Relaxed structures from a DFT study of the aqueous cleavage of the Si-N bond of Si(OH)3-N(SiH3)2 (a cluster model of silicon nitride) by water (helped by F⁻); 3 further explicit waters

They can include metastable forms and fragments. Learned potentials proposed many of the starting structures.

The reactants' complex (1 F, 17 H, 1 N, 7 O and 3 Si atoms, charge -1, singlet), relaxed in B3LYP-D4 in a continuum of water:
29
pbc="F F F"
O 0.095 0.019 -1.068
Si 0.407 0.762 0.363
O -0.685 0.318 1.5
O 0.388 2.39 0.201
N 1.968 0.271 0.9
Si 2.117 -0.658 2.369
Si 3.401 0.617 -0.03
O 0.025 -2.729 -0.771
F -2.062 0.751 -2.153
O -1.751 3.165 -1.273
O -2.051 -1.925 0.956
O -3.741 -0.725 -0.843
H -0.759 0.285 -1.546
H -1.199 -0.526 1.348
H -0.369 2.769 -0.321
H 3.559 -0.988 2.515
H 1.346 -1.924 2.309
H 1.687 0.104 3.566
H 4.373 1.415 0.76
H 4.081 -0.635 -0.45
H 3.012 1.383 -1.237
H 0.826 -2.979 -0.287
H 0.133 -1.765 -0.954
H -1.936 2.271 -1.681
H -1.514 3.742 -2.015
H -1.371 -2.367 0.4
H -2.701 -1.56 0.305
H -3.122 -0.157 -1.386
H -4.156 -1.328 -1.477

The products' complex (1 F, 17 H, 1 N, 7 O and 3 Si atoms, charge -1, singlet), relaxed in B3LYP-D4 in a continuum of water:
29
pbc="F F F"
O -1.581 2.486 1.14
Si -0.458 1.807 2.114
O 1.061 2.205 1.679
O -0.672 0.185 2.209
N 0.258 -1.402 0.062
Si -0.992 -2.604 -0.113
Si 1.92 -1.724 0.473
O -2.344 1.154 -1.042
F -0.021 0.53 -1.981
O 0.777 -1.381 -3.6
O 1.695 2.126 -0.907
O -0.612 2.435 3.623
H -1.892 1.974 0.341
H 1.296 2.194 0.709
H -0.353 -0.377 1.456
H -0.992 -3.455 1.102
H -0.804 -3.482 -1.298
H -2.295 -1.91 -0.248
H 2.552 -0.487 0.986
H 2.713 -2.205 -0.691
H 1.933 -2.773 1.521
H -1.469 0.883 -1.443
H -2.786 0.323 -0.812
H 1.238 -2.012 -3.028
H 0.482 -0.659 -2.987
H 0.169 -0.659 -0.66
H 1.595 2.991 -1.33
H 1.031 1.53 -1.36
H -1.452 2.308 4.087

An intermediate (1 F, 17 H, 1 N, 7 O and 3 Si atoms, charge -1, singlet), relaxed in B3LYP-D4 in a continuum of water:
29
pbc="F F F"
O -1.02 -1.035 2.503
Si -0.627 -0.519 0.945
O -1.835 -0.493 -0.254
O -0.977 1.152 1.421
N 1.029 -0.079 0.544
Si 1.699 1.341 1.289
Si 1.977 -1.06 -0.528
O -1.475 2.996 -0.457
F 0.629 -4.051 1.685
O -0.291 -2.232 0.414
O -1.241 -0.621 -2.922
O -0.019 1.928 -2.608
H -1 -1.994 2.624
H -2.338 0.334 -0.25
H -1.447 1.246 2.26
H 3.18 1.252 1.136
H 1.308 2.632 0.669
H 1.45 1.408 2.75
H 1.26 -1.453 -1.764
H 2.551 -2.281 0.094
H 3.139 -0.239 -0.971
H -1.064 3.83 -0.184
H -1.286 2.359 0.285
H 0.245 -3.265 1.145
H -0.935 -2.588 -0.215
H -1.449 -0.668 -1.957
H -0.514 -1.251 -3.042
H -0.523 2.302 -1.851
H -0.425 1.048 -2.762
